Relaxed surfaces of TlHoTe2 (R-3m)

Miller indices refer to the conventional cell with roughly a = 4.4 Å, c = 24.3 Å. A slab's termination, or an adsorbate's site, needn't be the most stable one. Unless it was free, the lattice is the bulk crystal's, which may come from another functional.

A (10-14) slab (5 Ho, 10 Te and 5 Tl atoms), relaxed in r2SCAN+rVV10:
20
Lattice="4.3837 0 0 0 9.5444 0 0 0 28.5219" pbc="T T F"
Te 0 6.14 7.639
Tl 2.192 3.485 7.796
Te 0 0.758 7.92
Ho 2.192 8.166 8.088
Tl 0 5.605 10.935
Ho 0 0.834 10.995
Te 2.192 8.203 11.004
Te 2.192 2.956 11.151
Te 0 0.637 14.058
Ho 2.192 2.759 14.261
Tl 2.192 7.531 14.261
Te 0 4.88 14.464
Te 2.192 2.562 17.371
Ho 0 4.684 17.527
Te 2.192 6.859 17.518
Tl 0 9.458 17.587
Ho 2.192 6.896 20.434
Te 0 4.759 20.602
Tl 2.192 2.033 20.726
Te 0 8.922 20.883

A (10-14) slab (7 Ho, 14 Te and 7 Tl atoms), relaxed in r2SCAN+rVV10 with the first 6 atoms held:
28
Lattice="4.3837 0 0 0 9.5444 0 0 0 34.9589" pbc="T T F"
Te 0 4.899 14.415
Te 2.192 2.632 17.325
Tl 0 0 17.479
Ho 0 4.772 17.479
Te 2.192 6.912 17.633
Te 0 4.646 20.544
Te 0 6.096 7.636
Tl 2.192 3.438 7.793
Te 0 0.705 7.938
Ho 2.192 8.117 8.115
Tl 0 5.557 10.933
Ho 0 0.786 11.005
Te 2.192 8.152 11.039
Te 2.192 2.907 11.137
Te 0 0.639 14.079
Ho 2.192 2.773 14.251
Tl 2.192 7.516 14.339
Tl 2.192 2.029 20.62
Ho 2.192 6.772 20.707
Te 0 8.906 20.88
Te 2.192 6.637 23.822
Te 2.192 1.393 23.92
Tl 0 3.987 24.026
Ho 0 8.758 23.954
Ho 2.192 1.428 26.844
Te 0 8.839 27.021
Tl 2.192 6.107 27.165
Te 0 3.448 27.323
